Relaxed structures from a DFT study of Sb substituting for Si at the (101) twin boundary in C54 TiSi2

They can include metastable forms and reference structures, such as a clean host or a free molecule. Learned potentials proposed many of the starting structures, and made any amorphous part.

A slab (1 Sb, 111 Si and 56 Ti atoms), relaxed in r2SCAN with the first 20 atoms held:
168
Lattice="8.228 4.885 0 -8.228 4.885 0 0 0 39.89" pbc="T T F"
Ti 1.039 1.684 16.907
Ti -5.15 4.126 16.907
Ti 3.078 4.126 16.907
Ti 1.039 6.569 16.907
Si 2.454 2.659 18.899
Ti -3.07 2.854 18.903
Si -0.406 2.855 18.904
Si -6.565 5.101 18.899
Si 1.663 5.101 18.899
Si -3.705 5.297 18.904
Ti -1.041 5.296 18.903
Si 4.523 5.297 18.904
Ti 7.187 5.296 18.903
Si 2.454 7.544 18.899
Ti -3.07 7.739 18.903
Si -0.406 7.74 18.904
Ti 1.041 1.681 20.889
Ti -5.151 4.123 20.889
Ti 3.077 4.123 20.889
Ti 1.041 6.566 20.889
Sb -3.865 3.261 5.782
Si 2.932 4.858 5.847
Si 1.367 3.256 6.301
Si 4.63 3.199 6.414
Si -0.514 0.797 6.502
Ti -1.134 3.205 6.513
Si -0.397 5.624 6.532
Ti 5.167 5.638 6.473
Ti -2.977 5.675 6.521
Si -5.492 6.138 6.473
Ti -1.031 8.071 6.526
Si -6.85 4.068 6.584
Ti 3.058 4.307 8.435
Ti 1.07 6.835 8.425
Ti 1.046 1.888 8.496
Ti -5.119 4.35 8.462
Si 0.338 4.358 8.514
Si 3.823 6.759 8.523
Si -1.798 1.905 8.564
Si 5.864 4.334 8.552
Si -2.332 4.358 8.57
Si -4.335 6.787 8.587
Si -1.712 6.787 8.58
Si 0.23 9.225 8.693
Ti -1.041 0.626 10.629
Ti -3.095 3.062 10.617
Si -0.301 3.07 10.61
Si 2.366 3.102 10.597
Ti 5.152 3.068 10.642
Si -6.463 5.542 10.622
Ti -1.029 5.51 10.635
Si 1.729 5.55 10.581
Si 4.398 5.505 10.61
Si 2.375 7.988 10.596
Si -3.809 5.503 10.651
Si -0.304 7.938 10.686
Si -2.372 1.799 12.696
Si 0.308 1.797 12.691
Si -4.423 4.235 12.707
Si -1.746 4.236 12.699
Ti 1.033 4.24 12.694
Si 3.804 4.241 12.697
Si 6.476 4.241 12.71
Ti -5.14 6.685 12.699
Si -2.361 6.681 12.711
Si 0.325 6.675 12.717
Ti 3.08 6.68 12.697
Ti 1.039 9.119 12.703
Si -0.301 0.524 14.763
Si 1.759 2.948 14.788
Si -3.807 2.964 14.769
Ti -1.03 2.962 14.771
Si 4.417 2.965 14.768
Si -5.871 5.391 14.79
Ti -3.081 5.403 14.774
Si -0.306 5.404 14.771
Si 2.357 5.39 14.789
Ti 5.146 5.405 14.77
Ti -1.029 7.848 14.775
Si 1.761 7.832 14.794
Si -1.755 1.69 16.835
Si -2.354 4.131 16.837
Si 5.873 4.133 16.835
Si -1.759 6.576 16.837
Si 0.293 4.122 16.864
Si -4.404 6.566 16.863
Si 3.824 6.565 16.862
Si 0.292 9.009 16.861
Si 0.291 4.121 20.943
Si -4.402 6.564 20.944
Si 3.826 6.564 20.943
Si 0.291 9.007 20.943
Si -1.756 1.69 20.973
Si -2.355 4.132 20.973
Si 5.874 4.133 20.973
Si -1.756 6.575 20.972
Si -0.305 0.525 23.038
Si 1.76 2.939 23.003
Si -3.806 2.969 23.038
Ti -1.03 2.966 23.039
Si 4.423 2.968 23.037
Si -5.871 5.382 23.004
Ti -3.08 5.409 23.04
Si -0.305 5.41 23.036
Si 2.357 5.382 23.004
Ti 5.147 5.408 23.038
Ti -1.029 7.85 23.038
Si 1.762 7.825 23.003
Si -2.361 1.805 25.114
Si 0.313 1.788 25.108
Si -4.418 4.233 25.109
Si -1.747 4.25 25.119
Ti 1.033 4.227 25.084
Si 3.806 4.231 25.108
Si 6.476 4.25 25.112
Ti -5.141 6.672 25.085
Si -2.363 6.691 25.119
Si 0.314 6.67 25.103
Ti 3.088 6.672 25.085
Ti 1.032 9.113 25.084
Ti -1.032 0.63 27.203
Ti -3.086 3.075 27.2
Si -0.308 3.072 27.18
Si 2.375 3.061 27.173
Ti 5.149 3.077 27.21
Si -6.472 5.503 27.167
Si -3.804 5.52 27.191
Ti -1.026 5.521 27.211
Si 1.75 5.496 27.17
Si 4.429 5.513 27.182
Si 2.365 7.941 27.168
Si -0.32 7.953 27.162
Ti -5.146 4.34 29.243
Ti 1.033 6.771 29.24
Si 3.805 6.772 29.235
Si 0.302 9.198 29.203
Si -1.759 1.93 29.283
Ti 1.039 1.892 29.25
Si 0.297 4.33 29.258
Ti 3.082 4.334 29.257
Si -2.356 4.367 29.28
Si 5.853 4.38 29.309
Si -4.392 6.788 29.272
Si -1.736 6.831 29.321
Si -0.197 0.725 31.192
Si -3.88 3.177 31.291
Si 1.772 3.166 31.341
Si -5.863 5.619 31.322
Si -0.301 5.638 31.335
Si 2.321 5.608 31.314
Si 1.739 8.05 31.314
Ti -1.039 3.153 31.425
Si 4.46 3.174 31.403
Ti -3.079 5.587 31.386
Ti 5.127 5.656 31.423
Ti -1.048 8.107 31.5
Si 3.643 4.478 33.319
Si 6.902 5.423 33.299
Ti 3.057 2.011 33.401
Si -2.736 2.568 33.439
Ti -7.159 4.476 33.359
Si -4.592 4.478 33.369
Ti 1.066 4.488 33.387
Si -1.493 4.691 33.446
Si 0.341 6.925 33.394
Ti 2.979 6.911 33.378
Si 0.528 2.09 33.505
Si -2.579 6.864 33.533

A slab (112 Si and 56 Ti atoms), relaxed in r2SCAN with the first 20 atoms held:
168
Lattice="8.228 4.885 0 -8.228 4.885 0 0 0 39.89" pbc="T T F"
Ti 1.039 1.684 16.907
Ti -5.15 4.126 16.907
Ti 3.078 4.126 16.907
Ti 1.039 6.569 16.907
Si 2.454 2.659 18.899
Ti -3.07 2.854 18.903
Si -0.406 2.855 18.904
Si -6.565 5.101 18.899
Si 1.663 5.101 18.899
Si -3.705 5.297 18.904
Ti -1.041 5.296 18.903
Si 4.523 5.297 18.904
Ti 7.187 5.296 18.903
Si 2.454 7.544 18.899
Ti -3.07 7.739 18.903
Si -0.406 7.74 18.904
Ti 1.041 1.681 20.889
Ti -5.151 4.123 20.889
Ti 3.077 4.123 20.889
Ti 1.041 6.566 20.889
Si 2.882 5.083 6.005
Si 1.436 3.296 6.324
Si -0.478 0.807 6.392
Si 4.575 3.23 6.447
Si -5.506 6.116 6.439
Ti -1.08 3.203 6.49
Ti -3.008 5.647 6.522
Si -0.416 5.638 6.504
Ti 5.234 5.634 6.472
Ti -1.061 8.08 6.531
Si -3.631 3.217 6.59
Si -6.889 4.101 6.607
Ti 1.04 6.827 8.416
Ti 1.053 1.878 8.465
Ti 3.059 4.314 8.477
Ti -5.122 4.366 8.476
Si 0.321 4.359 8.513
Si 3.776 6.766 8.483
Si -1.757 1.899 8.551
Si -2.32 4.338 8.573
Si 5.856 4.345 8.562
Si -4.355 6.802 8.579
Si -1.746 6.778 8.574
Si 0.201 9.219 8.704
Ti -1.038 0.626 10.632
Ti -3.085 3.06 10.621
Si -0.294 3.067 10.618
Si 2.358 3.096 10.609
Ti 5.147 3.073 10.641
Si -6.461 5.539 10.613
Si -3.805 5.506 10.645
Ti -1.028 5.507 10.636
Si 4.399 5.515 10.611
Si 1.732 5.552 10.579
Si 2.375 7.985 10.593
Si -0.305 7.932 10.688
Si -2.372 1.8 12.7
Si 0.31 1.796 12.696
Si -4.423 4.236 12.699
Si -1.746 4.234 12.701
Ti 1.032 4.241 12.691
Si 3.804 4.243 12.692
Si 6.474 4.242 12.71
Ti -5.14 6.683 12.7
Si -2.362 6.681 12.708
Si 0.323 6.676 12.72
Ti 3.079 6.682 12.697
Ti 1.037 9.12 12.701
Si -0.303 0.522 14.766
Si 1.759 2.948 14.787
Si -3.808 2.965 14.766
Ti -1.03 2.961 14.773
Si 4.417 2.966 14.766
Si -5.87 5.39 14.79
Ti -3.081 5.405 14.773
Si -0.306 5.404 14.772
Si 2.358 5.39 14.789
Ti 5.145 5.406 14.773
Ti -1.03 7.847 14.775
Si 1.762 7.834 14.794
Si -1.755 1.69 16.836
Si -2.354 4.132 16.836
Si 5.872 4.133 16.836
Si -1.758 6.575 16.837
Si 0.293 4.122 16.864
Si -4.404 6.566 16.862
Si 3.825 6.565 16.863
Si 0.292 9.009 16.861
Si 0.291 4.121 20.943
Si -4.402 6.564 20.943
Si 3.827 6.564 20.944
Si 0.291 9.007 20.943
Si -1.756 1.69 20.973
Si -2.355 4.133 20.973
Si 5.874 4.133 20.973
Si -1.756 6.575 20.972
Si -0.305 0.526 23.038
Si 1.76 2.94 23.003
Si -3.806 2.969 23.038
Ti -1.03 2.967 23.039
Si 4.422 2.968 23.037
Si -5.871 5.383 23.004
Ti -3.08 5.409 23.04
Si -0.305 5.41 23.036
Si 2.357 5.382 23.004
Ti 5.147 5.409 23.038
Si 1.762 7.825 23.003
Ti -1.03 7.85 23.038
Si -2.361 1.806 25.114
Si 0.313 1.789 25.108
Si -4.418 4.234 25.109
Ti 1.033 4.227 25.084
Si 3.806 4.231 25.108
Si -1.748 4.25 25.119
Si 6.476 4.25 25.112
Ti -5.141 6.673 25.085
Si -2.363 6.692 25.119
Si 0.314 6.671 25.103
Ti 3.087 6.673 25.085
Ti 1.032 9.114 25.084
Ti -1.032 0.631 27.203
Ti -3.086 3.076 27.2
Si -0.308 3.072 27.18
Si 2.375 3.062 27.173
Ti 5.149 3.078 27.21
Si -6.472 5.504 27.167
Si -3.804 5.521 27.191
Ti -1.027 5.522 27.211
Si 1.75 5.496 27.169
Si 4.428 5.513 27.182
Si 2.365 7.942 27.168
Si -0.321 7.954 27.162
Ti -5.147 4.341 29.243
Ti 1.033 6.772 29.24
Si 3.805 6.774 29.235
Si 0.302 9.199 29.203
Si -1.759 1.931 29.283
Ti 1.039 1.893 29.25
Si 0.297 4.331 29.257
Ti 3.081 4.335 29.257
Si -2.356 4.368 29.28
Si 5.853 4.382 29.309
Si -4.393 6.789 29.272
Si -1.737 6.832 29.321
Si -0.197 0.726 31.192
Si -3.881 3.179 31.29
Si 1.771 3.167 31.341
Si -5.863 5.621 31.321
Si -0.302 5.639 31.335
Si 2.321 5.609 31.314
Si 1.739 8.051 31.314
Ti -1.04 3.155 31.425
Si 4.459 3.175 31.403
Ti -3.079 5.588 31.386
Ti 5.127 5.657 31.423
Ti -1.048 8.108 31.5
Si 3.643 4.479 33.318
Si 6.902 5.426 33.299
Ti 3.057 2.012 33.401
Si -2.737 2.569 33.439
Ti -7.16 4.477 33.359
Si -4.592 4.479 33.369
Ti 1.065 4.489 33.387
Si -1.493 4.693 33.446
Si 0.341 6.927 33.394
Ti 2.979 6.912 33.378
Si 0.529 2.091 33.505
Si -2.58 6.866 33.533
